Relaxed structures: Pm-3m KTaO3(110) on P4mm BaTiO3(110)

1 cell of KTaO3(110) on 1 of BaTiO3(110), with [001] along [001]; the film is strained by +1.4% and −0.1% in the plane and −0.1% along its normal. The learned potential PET-MAD placed the film on the substrate, for up to three pairs of terminations. DFT then relaxed up to 6 Å on each side of the interface, with the rest of the substrate held and the rest of the film rigid, and the same atoms of each slab alone.

The interface (7 Ba, 7 K, 42 O, 7 Ta and 7 Ti atoms), relaxed in r2SCAN+rVV10:
70
Lattice="4.0379 0 0 0 5.6231 0 0 0 53.76" pbc="T T F"
O 1.973 1.396 7.358
Ba 4.036 5.618 8.379
O 3.964 2.929 8.541
Ti 2.059 2.592 8.622
O 1.956 4.353 9.864
O 1.985 1.456 10.028
Ti 2.103 5.542 11.334
O 3.947 5.612 11.332
Ba 0.016 2.79 11.378
O 1.974 1.406 12.76
O 1.974 4.217 12.76
Ba 0.013 0 14.166
Ti 2.087 2.812 14.166
O 3.953 2.812 14.166
O 1.974 1.406 15.572
O 1.974 4.217 15.572
Ti 2.087 0 16.977
O 3.953 0 16.977
Ba 0.013 2.812 16.977
O 1.974 1.406 18.383
O 1.974 4.217 18.383
Ba 0.013 0 19.789
Ti 2.087 2.812 19.789
O 3.953 2.812 19.789
O 1.971 1.406 21.193
O 1.971 4.217 21.193
Ti 2.096 0 22.598
O 3.943 0 22.595
Ba 0.017 2.812 22.599
O 1.968 1.405 24.005
O 1.968 4.218 24.006
Ba 0.012 0.001 25.383
Ti 2.118 2.812 25.42
O 3.929 2.811 25.397
O 1.973 1.381 26.805
O 1.972 4.239 26.805
Ta 2.039 0 28.232
K 0.006 2.811 28.19
O 3.993 5.623 28.214
O 1.975 1.405 29.632
O 1.975 4.216 29.632
K 4.036 0 31.039
Ta 2.072 2.811 31.033
O 3.99 2.811 31.031
O 1.982 1.405 32.438
O 1.982 4.216 32.439
K 4.008 2.811 33.843
Ta 1.989 5.622 33.843
O 4.008 5.622 33.843
O 1.989 1.405 35.249
O 1.989 4.216 35.249
Ta 1.989 2.811 36.655
O 4.008 2.811 36.655
K 4.008 5.622 36.655
O 1.989 1.405 38.06
O 1.989 4.216 38.06
K 4.008 2.811 39.466
Ta 1.989 5.622 39.466
O 4.008 5.622 39.466
O 1.989 1.405 40.872
O 1.989 4.216 40.872
K 4.035 0 42.227
O 3.997 2.815 42.25
Ta 2.091 2.77 42.283
O 1.985 4.36 43.55
O 1.976 1.692 43.861
O 4.001 0.212 45.019
Ta 1.993 5.547 44.955
K 4.011 2.913 45.637
O 1.983 4.486 46.397

The strained slab of Pm-3m KTaO3(110) alone (7 K, 21 O and 7 Ta atoms), relaxed in r2SCAN+rVV10:
35
Lattice="4.0379 0 0 0 5.6231 0 0 0 33.6" pbc="T T F"
O 1.981 4.525 7.073
K 4 2.953 7.887
O 3.997 0.266 8.45
Ta 1.966 5.585 8.51
O 1.978 1.758 9.567
O 1.97 4.41 9.925
K 4.016 0.035 11.229
Ta 2.072 2.799 11.167
O 3.989 2.854 11.199
O 1.98 1.405 12.528
O 1.979 4.241 12.606
K 4.005 2.81 13.985
Ta 1.986 5.622 13.985
O 4.005 5.622 13.985
O 1.986 1.404 15.391
O 1.986 4.216 15.391
Ta 1.986 2.81 16.797
O 4.005 2.81 16.797
K 4.005 5.622 16.797
O 1.986 1.404 18.203
O 1.986 4.216 18.203
K 4.005 2.81 19.608
Ta 1.986 5.622 19.608
O 4.005 5.622 19.608
O 1.986 1.404 21.014
O 1.986 4.216 21.014
Ta 2.088 2.769 22.425
O 3.994 2.814 22.392
K 4.032 5.622 22.369
O 1.982 4.359 23.692
O 1.973 1.692 24.003
Ta 1.99 5.546 25.097
O 3.998 0.212 25.161
K 4.008 2.912 25.779
O 1.98 4.486 26.539
